Relaxed structures from a DFT study of the intrinsic stacking fault on (111) in a random zinc-blende In0.75Al0.25P alloy

They can include metastable forms and reference structures, such as a clean host or a free molecule. Learned potentials proposed many of the starting structures, and made any amorphous part.

The alloy (18 Al, 54 In and 72 P atoms), relaxed in r2SCAN:
144
Lattice="12.2879 -7.0944 0 0 14.1888 0 -2.048 1.1824 20.083" pbc="T T T"
In 12.198 -4.721 0.446
In 6.245 -1.228 0.433
In 1.981 5.91 0.439
Al 10.184 5.965 0.426
Al 8.201 9.439 0.384
In -0.04 9.473 0.388
In 4.139 9.47 0.39
In 2.031 12.979 0.407
Al 10.162 -1.177 0.458
In 8.204 2.348 0.506
In 4.131 2.362 0.455
In 6.247 5.926 0.464
P 10.112 5.957 2.835
P 8.165 9.287 2.796
P 10.066 -1.102 2.865
P 4.112 9.446 2.941
P -0.021 9.505 2.93
P 2.088 -1.143 2.951
P 6.293 -1.143 2.991
P -0.005 2.41 2.985
P 4.232 2.461 3.003
P 6.279 5.796 3.038
P 2.01 5.941 2.977
P 8.069 2.303 3.068
In 10.14 -3.532 3.726
Al 8.188 7.061 3.702
In -0.055 14.181 3.738
In 6.199 -3.569 3.759
In 4.185 0.042 3.798
Al 8.182 0.043 3.811
In 2.093 3.561 3.834
In 10.176 3.569 3.78
In 4.156 7.035 3.787
In -0.101 7.113 3.774
In 2.06 10.661 3.814
Al 6.173 3.531 3.856
P 8.207 7.055 6.09
P 8.191 0.155 6.226
P 10.192 -3.524 6.281
P 0.033 -0.001 6.276
P 4.254 0.073 6.339
P 6.052 3.475 6.275
P 10.256 3.455 6.333
P 4.082 6.914 6.335
P -0.161 7.167 6.319
P 6.154 10.62 6.297
P 2.138 3.612 6.379
P 2.082 10.652 6.35
In 8.158 -2.255 7.137
Al 6.196 1.208 7.091
Al 10.182 1.206 7.089
Al 4.131 4.661 7.118
In 8.169 4.695 7.089
In -0.017 4.758 7.128
In 2.026 8.228 7.111
In 6.152 8.203 7.083
In 10.218 8.253 7.099
In 4.141 -2.315 7.201
In 2.112 1.186 7.16
In 0.001 11.828 7.216
P 6.195 1.064 9.497
P 10.247 1.21 9.475
P 4.135 4.652 9.503
P 8.336 4.779 9.647
P 2.048 8.29 9.64
P 6.129 8.252 9.623
P 8.035 -2.286 9.684
P 2.063 1.058 9.705
P -0.043 4.699 9.666
P 10.201 8.152 9.651
P 4.096 -2.208 9.76
P 0.043 11.99 9.775
In 2.083 5.877 10.442
In -0.017 9.522 10.447
In 8.174 -4.714 10.459
Al 2.082 -1.156 10.528
Al 6.112 -1.124 10.486
In 10.176 -1.139 10.464
In -0.021 2.291 10.48
In 4.162 2.278 10.467
In 8.193 2.352 10.451
In 6.173 5.857 10.463
Al 10.27 5.918 10.474
In 4.1 9.524 10.468
P 2.199 -1.085 12.912
P 6.147 -1.044 12.908
P 10.23 5.909 12.855
P 10.091 -1.078 13.008
P 4.238 2.264 13.047
P 8.097 2.296 13.028
P -0.016 2.376 13.015
P 6.131 5.705 13.005
P 2.062 5.893 12.985
P -0.001 9.495 12.989
P 4.102 9.459 13
P 8.148 9.466 12.99
In 6.122 -3.455 13.837
In 10.196 -3.497 13.839
Al 4.165 -0.016 13.784
Al 8.122 0.025 13.766
In 2.121 3.493 13.798
Al 6.162 3.458 13.804
In 10.188 3.548 13.827
In -0.029 7.099 13.813
In 8.151 7.058 13.794
In 2.068 10.719 13.85
In 0.024 14.15 13.799
In 4.146 7.069 13.852
P 8.196 -0.029 16.142
P 4.125 -0.183 16.196
P 6.185 3.521 16.181
P 2.082 3.499 16.329
P 0.035 7.12 16.348
P 8.045 7.183 16.337
P 10.198 -3.549 16.378
P 10.336 3.641 16.382
P 4.223 7.183 16.395
P 6.011 10.594 16.4
P 2.054 10.795 16.417
P -0.034 14.053 16.354
In 2.086 1.077 17.124
In 6.144 1.136 17.074
In 10.204 1.194 17.147
In 4.156 4.739 17.122
In 8.103 -2.352 17.213
In 0.016 4.717 17.171
In 8.176 4.783 17.182
In 10.194 8.234 17.192
In 2.099 8.348 17.182
Al 6.143 8.334 17.198
Al 0.025 11.824 17.162
Al 4.099 11.803 17.164
P 0.003 11.791 19.542
P 4.228 -2.437 19.576
P 6.259 1.161 19.638
P 6.263 8.371 19.615
P 2.097 1.14 19.678
P 10.062 1.111 19.71
P -0.026 4.691 19.705
P 4.138 4.731 19.658
P 8.145 4.89 19.739
P 2.063 8.238 19.722
P 10.113 8.22 19.746
P 8.049 -2.269 19.786

The alloy (18 Al, 54 In and 72 P atoms), relaxed in r2SCAN:
144
Lattice="12.2879 -7.0944 0 0 14.1888 0 0 -2.3648 20.085" pbc="T T T"
In 8.259 -4.75 0.393
In 6.178 -1.185 0.427
In 4.051 2.345 0.431
Al 12.259 2.416 0.415
In 1.988 5.93 0.424
In 6.211 5.905 0.417
Al 10.254 5.902 0.427
In 4.077 9.494 0.373
In 1.972 12.99 0.415
Al 12.218 -4.732 0.472
In 10.234 -1.166 0.502
In 8.273 2.351 0.49
P 12.185 2.411 2.828
P 10.215 5.748 2.828
P 12.115 -4.654 2.876
P 4.141 9.523 2.924
P 8.324 -4.683 2.961
P 2.051 -1.147 2.96
P 6.285 -1.088 2.979
P 4.067 2.384 2.971
P 6.171 5.884 2.964
P 2.018 5.955 2.959
P 10.114 -1.233 3.065
P 8.327 2.237 3.056
In 12.205 -7.083 3.73
Al 10.247 3.507 3.695
In 2.005 10.636 3.748
In 6.233 -3.499 3.799
Al 10.219 -3.502 3.794
In 4.145 0.004 3.823
In 12.22 0.028 3.791
In 6.205 3.475 3.805
In 1.953 3.555 3.777
In 4.113 7.128 3.787
In 8.245 7.087 3.766
Al 8.218 -0.023 3.864
P 10.258 3.502 6.085
P 10.236 -3.394 6.214
P 12.249 -7.073 6.283
P 6.304 -3.478 6.337
P 8.096 -0.079 6.281
P 6.129 3.364 6.347
P 1.891 3.616 6.322
P 0.012 7.002 6.34
P 4.133 7.111 6.332
P 8.204 7.078 6.302
P 2.084 10.64 6.282
P 4.189 0.06 6.371
In 10.212 -5.801 7.134
Al 8.244 -2.345 7.093
Al 12.228 -2.346 7.081
Al 6.177 1.11 7.124
In 10.212 1.147 7.092
In 2.039 1.208 7.133
In 4.075 4.69 7.107
In 8.203 4.657 7.078
In 12.265 4.705 7.098
In 4.166 -2.363 7.16
In 2.052 8.277 7.212
In 6.187 8.325 7.207
P 8.238 -2.484 9.5
P 6.18 1.107 9.509
P 0.002 4.759 9.468
P 10.38 1.235 9.648
P 12.248 4.61 9.65
P 4.097 4.746 9.636
P 8.172 4.708 9.619
P 10.083 -5.833 9.682
P 4.117 -2.491 9.702
P 2.006 1.151 9.67
P 2.089 8.441 9.771
P 6.143 8.436 9.767
In 10.237 -1.195 10.447
In 4.129 2.333 10.445
In 2.03 5.971 10.441
Al 8.162 -4.672 10.492
In 12.224 -4.683 10.458
In 2.035 -1.261 10.474
In 6.209 -1.265 10.474
In 8.22 2.315 10.466
In 10.216 5.926 10.458
In 6.146 5.979 10.479
Al 0.03 9.47 10.465
Al 4.124 9.484 10.528
P 12.28 2.364 12.843
P 8.199 -4.596 12.917
P 4.239 9.555 12.912
P 12.137 -4.628 13.002
P 10.141 -1.252 13.023
P 2.049 -1.186 13.007
P 8.184 2.162 13.009
P 4.108 2.345 12.99
P 2.048 5.932 12.982
P 6.143 5.91 13.014
P 10.189 5.913 12.99
P 6.284 -1.276 13.055
In 12.258 -7.058 13.792
Al 6.208 -3.562 13.771
Al 10.176 -3.519 13.774
Al 8.212 -0.083 13.808
In 4.166 -0.049 13.819
In 12.239 0.001 13.792
In 2.013 3.54 13.824
In 10.208 3.507 13.804
In 2.064 10.595 13.815
In 6.193 3.515 13.859
In 4.101 7.174 13.852
In 8.167 7.181 13.853
P 6.159 -3.725 16.171
P 10.259 -3.56 16.155
P 8.236 -0.013 16.186
P 12.266 -7.115 16.317
P 0.104 7.198 16.335
P 4.114 -0.036 16.356
P 2.073 3.559 16.363
P 6.264 3.624 16.402
P 10.11 3.625 16.352
P 8.057 7.041 16.424
P 4.076 7.259 16.422
P 1.992 10.504 16.378
In 8.179 -2.41 17.042
In 10.195 -5.915 17.15
In 4.119 -2.473 17.112
Al 6.128 8.268 17.142
In 12.269 -2.311 17.154
In 2.028 1.159 17.213
In 6.202 1.181 17.158
In 10.253 1.217 17.186
In 12.237 4.711 17.232
In 4.138 4.806 17.162
Al 8.196 4.758 17.195
Al 2.041 8.276 17.199
P 6.179 8.271 19.54
P 8.216 -2.359 19.595
P 8.334 4.658 19.601
P 1.912 8.222 19.601
P 10.36 -5.912 19.695
P 4.075 -2.414 19.659
P 12.236 -2.202 19.721
P 6.172 1.136 19.703
P 10.343 1.268 19.747
P 4.107 4.709 19.694
P 1.888 1.114 19.762
P 12.153 4.811 19.802

The alloy (18 Al, 54 In and 72 P atoms), relaxed in r2SCAN:
144
Lattice="12.2879 -7.0944 0 0 14.1888 0 2.048 1.1824 20.0863" pbc="T T T"
In 6.131 -1.2 0.4
In 4.024 2.361 0.438
In 6.112 5.918 0.404
In 8.205 9.441 0.378
In 4.048 9.503 0.362
Al 2.014 13.029 0.423
Al 12.316 -4.75 0.462
In 10.317 -1.199 0.458
In 8.216 2.357 0.459
In 12.311 2.373 0.467
Al 1.979 5.915 0.469
In 10.296 5.93 0.464
P 1.936 13.033 2.832
P 12.275 -4.901 2.855
P 6.194 -1.145 2.944
P 6.123 5.939 2.949
P 1.878 5.991 2.874
P 8.196 9.424 2.933
P 4.071 9.516 2.908
P 10.382 -1.133 3.01
P 12.172 2.315 3.041
P 4.102 2.402 2.98
P 8.329 2.455 3.004
P 10.36 5.797 3.037
In 4.05 -0.016 3.738
In 1.97 3.565 3.744
Al 12.29 7.043 3.699
In 4.01 7.118 3.748
In 10.28 -3.571 3.751
In 8.277 0.044 3.815
Al 12.28 0.055 3.805
Al 10.273 3.53 3.847
In 6.194 3.564 3.828
In 8.247 7.029 3.809
In 1.988 10.657 3.79
In 6.154 10.657 3.806
P 12.304 7.043 6.089
P 12.288 0.16 6.222
P 10.244 -3.571 6.292
P 4.131 -0.001 6.275
P 10.151 3.47 6.268
P 2.007 3.573 6.293
P 8.18 6.913 6.349
P 3.943 7.172 6.3
P 2.066 10.547 6.338
P 6.18 10.652 6.344
P 8.35 0.071 6.351
P 6.237 3.615 6.374
In 12.249 -2.254 7.128
In 2.025 1.156 7.095
Al 10.294 1.207 7.095
Al 8.232 4.656 7.118
In 12.263 4.689 7.095
In 4.085 4.767 7.126
In 6.123 8.23 7.113
In 10.253 8.202 7.085
Al 1.995 8.297 7.083
In 8.237 -2.319 7.208
In 6.208 1.189 7.159
In 4.1 11.829 7.212
P 10.285 1.066 9.504
P 8.236 4.649 9.504
P 2.051 8.304 9.468
P 2.005 1.059 9.647
P 6.145 8.286 9.641
P 10.221 8.252 9.627
P 12.122 -2.287 9.678
P 6.159 1.054 9.702
P 4.05 4.703 9.662
P 12.426 4.776 9.652
P 8.192 -2.21 9.767
P 4.136 11.989 9.771
In 6.182 5.869 10.435
In 4.079 9.519 10.435
In 12.266 -4.714 10.461
Al 6.176 -1.161 10.526
Al 10.207 -1.122 10.495
In 4.078 2.292 10.465
In 8.251 2.28 10.473
In 12.287 2.349 10.457
In 10.269 5.86 10.476
In 1.976 5.956 10.454
In 8.193 9.523 10.481
Al 2.075 13.013 10.466
P 2.037 13.005 12.843
P 6.297 -1.093 12.909
P 10.245 -1.037 12.923
P 12.246 -4.717 12.993
P 12.195 2.299 13.037
P 4.093 2.372 12.996
P 10.232 5.717 13.022
P 6.166 5.878 12.976
P 1.892 6.018 12.998
P 4.1 9.483 12.973
P 8.195 9.462 13.016
P 8.323 2.274 13.054
In 10.22 -3.451 13.848
In 4.122 -0.042 13.775
Al 8.252 -0.006 13.785
Al 12.222 0.03 13.788
In 6.205 3.493 13.835
Al 10.252 3.462 13.804
In 2.024 3.596 13.808
In 4.073 7.081 13.782
In 12.26 7.066 13.809
In 2.012 10.643 13.806
In 8.23 7.068 13.861
In 6.148 10.715 13.861
P 8.195 -0.164 16.192
P 12.306 -0.023 16.175
P 10.264 3.521 16.176
P 4.054 -0.136 16.322
P 2.044 3.539 16.336
P 4.138 7.092 16.308
P 10.106 -3.589 16.415
P 6.144 3.505 16.378
P 8.283 7.179 16.406
P 12.164 7.19 16.361
P 2.172 10.739 16.356
P 6.116 10.792 16.434
Al 8.167 -2.375 17.128
In 10.229 1.134 17.073
In 8.238 4.732 17.143
In 12.292 4.759 17.123
In 2.066 8.302 17.122
In 12.249 -2.383 17.181
In 6.141 1.072 17.152
In 2.039 1.159 17.204
In 6.149 8.343 17.205
Al 10.222 8.315 17.17
Al 4.104 11.861 17.202
In 4.082 4.738 17.254
P 8.197 -2.377 19.516
P 10.275 1.153 19.637
P 10.256 8.245 19.562
P 4.052 11.99 19.608
P 12.421 -2.439 19.737
P 6.022 1.116 19.717
P 8.175 4.691 19.682
P 12.305 4.736 19.658
P 2.156 8.254 19.679
P 2.164 1.266 19.761
P 3.962 4.812 19.819
P 5.982 8.218 19.754

The alloy (18 Al, 54 In and 72 P atoms), relaxed in r2SCAN:
144
Lattice="12.2879 -7.0944 0 0 14.1888 0 0 -2.3648 20.0833" pbc="T T T"
In 6.205 8.329 0.342
Al 10.26 -5.88 0.436
In 4.05 -2.38 0.37
In 8.252 -2.373 0.432
Al 12.242 -2.411 0.446
In 1.979 1.169 0.438
In 6.179 1.154 0.428
In 4.075 4.732 0.449
Al 12.239 4.726 0.423
In 8.27 4.794 0.431
In 1.977 8.285 0.386
In 10.234 1.164 0.484
P 10.226 -5.727 2.847
P 12.158 -2.413 2.84
P 12.147 4.655 2.829
P 4.105 -2.399 2.92
P 1.997 8.248 2.93
P 6.175 8.307 2.891
P 8.325 -2.261 3.002
P 2.061 1.144 2.979
P 6.296 1.064 2.974
P 4.12 4.691 2.993
P 8.31 4.698 2.986
P 10.107 1.23 3.054
In 12.21 -7.113 3.726
Al 10.236 -3.489 3.747
Al 10.232 3.52 3.734
In 1.99 10.645 3.747
In 6.229 -3.506 3.79
In 4.156 -0.023 3.815
Al 8.221 -0.019 3.848
In 12.213 -0.036 3.789
In 6.216 3.472 3.802
In 1.971 3.556 3.778
In 4.111 7.115 3.777
In 8.241 7.129 3.76
P 10.253 3.497 6.126
P 10.241 -3.391 6.186
P 12.246 -7.088 6.287
P 6.3 -3.47 6.334
P 8.101 -0.081 6.273
P 6.134 3.369 6.349
P 1.895 3.623 6.327
P 0.014 6.973 6.343
P 4.133 7.119 6.328
P 8.191 7.092 6.301
P 2.078 10.661 6.286
P 4.193 0.065 6.367
In 10.211 -5.799 7.121
Al 12.227 -2.362 7.093
Al 8.25 -2.346 7.079
Al 6.184 1.111 7.115
In 10.219 1.131 7.098
In 2.036 1.207 7.121
In 4.079 4.697 7.106
In 8.2 4.671 7.089
In 12.259 4.702 7.13
In 4.164 -2.353 7.164
In 2.045 8.283 7.193
In 6.179 8.337 7.21
P 8.241 -2.484 9.489
P 6.185 1.106 9.499
P -0.001 4.748 9.478
P 4.098 4.748 9.635
P 8.17 4.713 9.631
P 10.083 -5.833 9.672
P 4.115 -2.489 9.704
P 2.009 1.151 9.661
P 10.382 1.225 9.655
P 12.247 4.606 9.676
P 2.085 8.442 9.757
P 6.139 8.436 9.767
In 4.135 2.332 10.434
In 2.029 5.974 10.432
Al 8.161 -4.67 10.481
In 12.225 -4.694 10.463
In 2.036 -1.255 10.481
In 6.212 -1.264 10.465
In 10.237 -1.202 10.458
In 8.221 2.314 10.464
In 10.215 5.932 10.468
In 6.141 5.981 10.487
Al 0.029 9.46 10.477
Al 4.12 9.484 10.522
P 8.196 -4.588 12.904
P 12.279 2.357 12.857
P 4.236 9.559 12.905
P 12.138 -4.634 13.006
P 6.281 -1.268 13.044
P 10.143 -1.253 13.035
P 2.048 -1.174 13.013
P 8.183 2.167 13.007
P 4.12 2.353 12.979
P 2.051 5.943 12.972
P 6.14 5.921 13.022
P 10.192 5.923 13
In 12.259 -7.057 13.826
Al 6.204 -3.553 13.757
Al 10.172 -3.526 13.77
Al 8.208 -0.08 13.805
In 4.169 -0.038 13.817
In 12.245 -0.01 13.815
In 2.021 3.546 13.796
In 10.205 3.512 13.804
In 8.166 7.195 13.847
In 2.066 10.603 13.805
In 6.198 3.526 13.867
In 4.096 7.183 13.862
P 10.246 -3.589 16.149
P 6.149 -3.712 16.156
P 8.223 -0.015 16.181
P 2.088 3.564 16.327
P 12.274 -7.126 16.358
P 4.116 -0.02 16.354
P 6.274 3.642 16.414
P 10.103 3.621 16.352
P 8.053 7.062 16.414
P 0.113 7.159 16.367
P 4.069 7.269 16.436
P 1.999 10.508 16.363
In 8.176 -2.415 17.027
In 4.116 -2.454 17.102
In 12.267 -2.373 17.147
Al 6.123 8.288 17.13
In 10.19 -5.933 17.179
In 2.039 1.186 17.207
In 6.2 1.2 17.157
In 10.254 1.201 17.152
In 12.24 4.678 17.233
In 4.136 4.814 17.155
Al 8.205 4.794 17.19
Al 2.034 8.294 17.204
P 6.158 -5.845 19.515
P 8.219 -2.38 19.573
P 4.074 -2.343 19.642
P 8.344 4.832 19.59
P 1.887 8.344 19.598
P 10.35 -5.987 19.731
P 12.237 -2.536 19.706
P 6.186 1.204 19.698
P 10.342 1.199 19.696
P 4.098 4.762 19.682
P 1.923 1.234 19.751
P 12.151 4.65 19.798

The alloy (18 Al, 54 In and 72 P atoms), relaxed in r2SCAN:
144
Lattice="12.2879 -7.0944 0 0 14.1888 0 2.048 1.1824 20.0837" pbc="T T T"
In 8.229 -2.39 0.375
In 1.955 1.163 0.449
In 6.159 1.181 0.414
In 4.078 4.736 0.444
In 8.283 4.783 0.418
In 1.959 8.283 0.4
In 6.208 8.315 0.373
Al 10.285 8.259 0.426
In 4.037 11.798 0.363
Al 12.268 -2.367 0.473
In 10.289 1.183 0.458
Al 12.245 4.738 0.457
P 10.347 8.221 2.833
P 8.197 -2.347 2.917
P 12.27 -2.177 2.875
P 12.165 4.77 2.894
P 6.179 8.248 2.932
P 4.051 11.769 2.911
P 1.902 1.114 2.997
P 6.155 1.16 2.956
P 10.373 1.28 3.02
P 8.342 4.63 2.966
P 4.108 4.697 2.985
P 1.91 8.234 2.951
In 10.279 -3.554 3.715
Al 12.24 7.039 3.698
In 4.056 -0.026 3.765
In 8.275 0.038 3.801
Al 12.27 0.054 3.793
In 6.208 3.541 3.824
Al 10.286 3.544 3.801
In 1.97 3.558 3.776
In 8.269 7.04 3.775
In 4.046 7.11 3.776
In 1.956 10.635 3.788
In 6.146 10.641 3.8
P 12.269 7.028 6.098
P 12.282 0.151 6.217
P 10.154 3.471 6.239
P 10.239 -3.568 6.268
P 4.133 0.008 6.301
P 8.35 0.072 6.343
P 2.009 3.565 6.326
P 8.181 6.924 6.325
P 3.953 7.175 6.328
P 2.05 10.538 6.342
P 6.173 10.659 6.343
P 6.243 3.615 6.375
In 12.243 -2.261 7.13
In 2.004 1.141 7.098
Al 10.293 1.21 7.081
Al 8.241 4.664 7.096
In 12.252 4.681 7.107
In 4.093 4.765 7.139
In 6.133 8.24 7.118
In 10.24 8.214 7.092
Al 1.99 8.288 7.085
In 8.235 -2.317 7.199
In 6.215 1.193 7.17
In 4.087 11.827 7.21
P 10.285 1.07 9.492
P 8.239 4.656 9.486
P 2.049 8.299 9.473
P 6.153 8.293 9.644
P 10.217 8.261 9.631
P 12.124 -2.285 9.678
P 2.001 1.055 9.654
P 6.164 1.062 9.71
P 4.059 4.702 9.675
P 12.426 4.772 9.66
P 8.19 -2.206 9.759
P 4.134 11.987 9.769
In 6.191 5.876 10.436
In 4.079 9.517 10.433
In 12.266 -4.711 10.465
Al 6.173 -1.157 10.521
Al 10.205 -1.119 10.484
In 4.076 2.288 10.474
In 8.259 2.29 10.469
In 12.285 2.344 10.459
In 10.266 5.863 10.466
In 1.981 5.951 10.461
In 8.194 9.534 10.493
Al 2.075 13.011 10.474
P 6.289 -1.086 12.905
P 10.24 -1.041 12.908
P 2.036 13 12.852
P 12.239 -4.719 12.997
P 8.327 2.279 13.05
P 12.189 2.289 13.037
P 4.09 2.369 13.009
P 10.226 5.712 13.008
P 6.173 5.893 12.979
P 1.894 6.008 13.007
P 4.098 9.482 12.972
P 8.192 9.472 13.027
In 4.117 -0.044 13.795
Al 8.253 -0.004 13.768
Al 12.216 0.017 13.778
In 6.21 3.504 13.819
Al 10.256 3.466 13.808
In 2.017 3.586 13.826
In 4.074 7.085 13.791
In 12.248 7.058 13.797
In 2.005 10.633 13.803
In 10.219 -3.445 13.857
In 8.244 7.076 13.867
In 6.14 10.727 13.859
P 8.202 -0.157 16.172
P 12.289 -0.047 16.16
P 10.278 3.537 16.184
P 4.148 7.106 16.321
P 12.147 7.175 16.342
P 10.113 -3.57 16.427
P 4.056 -0.139 16.352
P 2.039 3.519 16.359
P 6.164 3.529 16.358
P 8.319 7.201 16.413
P 2.163 10.712 16.352
P 6.11 10.817 16.431
Al 8.164 -2.359 17.123
In 6.16 1.095 17.11
In 10.23 1.145 17.053
In 8.25 4.757 17.141
In 12.313 4.76 17.144
In 2.036 8.27 17.109
In 12.256 -2.387 17.216
In 2.008 1.124 17.203
In 4.088 4.733 17.22
Al 10.252 8.346 17.191
In 6.182 8.368 17.167
Al 4.078 11.841 17.207
P 8.184 -2.322 19.502
P 10.276 1.188 19.606
P 10.39 8.375 19.592
P 3.922 11.886 19.606
P 6.107 1.202 19.653
P 8.236 4.768 19.677
P 12.411 4.761 19.687
P 2.012 8.106 19.655
P 6.139 8.319 19.698
P 12.424 -2.451 19.783
P 3.97 4.78 19.767
P 14.212 8.179 19.756

The alloy (18 Al, 54 In and 72 P atoms), relaxed in r2SCAN:
144
Lattice="12.2879 -7.0944 0 0 14.1888 0 -2.048 1.1824 20.0844" pbc="T T T"
In 8.221 -2.358 0.427
In 1.985 1.171 0.425
In 10.236 1.155 0.417
Al -0.016 4.682 0.446
In 4.103 4.712 0.444
In 1.987 8.282 0.41
In 6.221 8.309 0.383
Al 10.235 8.256 0.423
Al -0.029 11.823 0.395
In 4.046 11.811 0.357
In 6.182 1.199 0.463
In 8.23 4.802 0.474
P 0.009 4.698 2.835
P 10.087 8.209 2.826
P -0.033 11.777 2.786
P 4.112 -2.361 2.903
P 6.271 8.241 2.948
P 8.173 -2.174 2.988
P 10.106 1.133 2.962
P 2.06 1.158 2.964
P 6.289 1.286 3.027
P 4.247 4.616 2.986
P 8.071 4.797 3.048
P 2.059 8.243 2.962
In 10.197 -3.559 3.727
Al 8.181 7.077 3.743
In -0.065 14.161 3.7
In 6.174 -3.539 3.784
In 4.186 0.03 3.789
Al 8.178 0.069 3.828
Al 6.181 3.537 3.847
In 10.19 3.545 3.774
In 2.084 3.551 3.797
In 4.166 7.034 3.776
In -0.062 7.075 3.773
In 2.037 10.658 3.775
P 8.199 7.052 6.131
P 0.025 0.001 6.249
P 8.187 0.162 6.243
P 10.218 -3.54 6.287
P 4.254 0.074 6.336
P 10.264 3.441 6.331
P 6.055 3.471 6.273
P 4.083 6.924 6.33
P -0.146 7.156 6.324
P 6.134 10.631 6.321
P 2.071 10.667 6.323
P 2.135 3.621 6.352
In 8.168 -2.264 7.121
In 2.105 1.192 7.134
Al 6.192 1.209 7.099
Al 10.192 1.195 7.088
Al 4.131 4.665 7.099
In 8.176 4.683 7.096
In -0.006 4.754 7.147
In 2.029 8.244 7.103
In 6.143 8.212 7.101
In 10.221 8.245 7.118
In 4.121 -2.306 7.212
In -0.005 11.836 7.206
P 6.187 1.068 9.503
P 10.247 1.206 9.475
P 4.133 4.656 9.487
P 2.051 8.301 9.633
P 6.12 8.258 9.639
P 8.036 -2.288 9.674
P 2.06 1.061 9.684
P -0.042 4.7 9.68
P 8.335 4.771 9.654
P 10.2 8.152 9.666
P 4.088 -2.203 9.768
P 0.037 11.993 9.764
In 2.089 5.884 10.431
In -0.017 9.525 10.438
In 8.17 -4.712 10.468
Al 2.072 -1.15 10.52
Al 6.113 -1.124 10.483
In 10.172 -1.141 10.467
In -0.015 2.288 10.482
In 4.153 2.286 10.46
In 8.193 2.344 10.458
In 6.171 5.856 10.459
Al 10.268 5.915 10.478
In 4.094 9.532 10.488
P 2.189 -1.084 12.902
P 6.15 -1.044 12.907
P 10.234 5.903 12.858
P 10.091 -1.084 13.012
P 4.233 2.275 13.04
P 8.098 2.287 13.036
P -0.004 2.37 13.014
P 6.135 5.71 13.002
P 2.073 5.896 12.973
P 0.002 9.492 12.978
P 4.098 9.471 13.021
P 8.147 9.466 13
In 10.208 -3.507 13.831
Al 4.155 -0.01 13.757
Al 8.124 0.017 13.783
In 2.119 3.504 13.808
Al 6.163 3.464 13.797
In 10.193 3.539 13.822
In -0.021 7.094 13.794
In 8.157 7.054 13.799
In 0.021 14.149 13.809
In 6.124 -3.447 13.854
In 4.149 7.073 13.854
In 2.052 10.728 13.861
P 4.096 -0.172 16.157
P 8.194 -0.044 16.168
P 6.183 3.532 16.171
P 2.069 3.526 16.343
P 0.048 7.116 16.325
P 8.054 7.172 16.345
P 10.222 -3.567 16.365
P 10.341 3.62 16.376
P 4.218 7.192 16.397
P 6.01 10.612 16.422
P 2.021 10.811 16.434
P -0.042 14.057 16.367
In 6.114 1.136 17.022
In 2.076 1.098 17.112
In 10.226 1.176 17.141
In 4.157 4.748 17.122
Al 4.072 11.826 17.136
In 8.142 -2.385 17.221
In -0.001 4.737 17.199
In 8.194 4.762 17.173
In 10.194 8.231 17.219
Al 6.148 8.335 17.173
In 2.092 8.362 17.173
Al -0.012 11.838 17.197
P 4.101 -2.323 19.523
P 6.143 1.177 19.564
P 6.279 8.359 19.565
P -0.153 11.877 19.586
P 10.209 1.007 19.697
P 2.046 1.214 19.655
P -0.106 4.781 19.739
P 4.148 4.754 19.653
P 8.275 4.768 19.726
P 2.06 8.303 19.707
P 8.297 -2.451 19.79
P 10.11 8.2 19.779
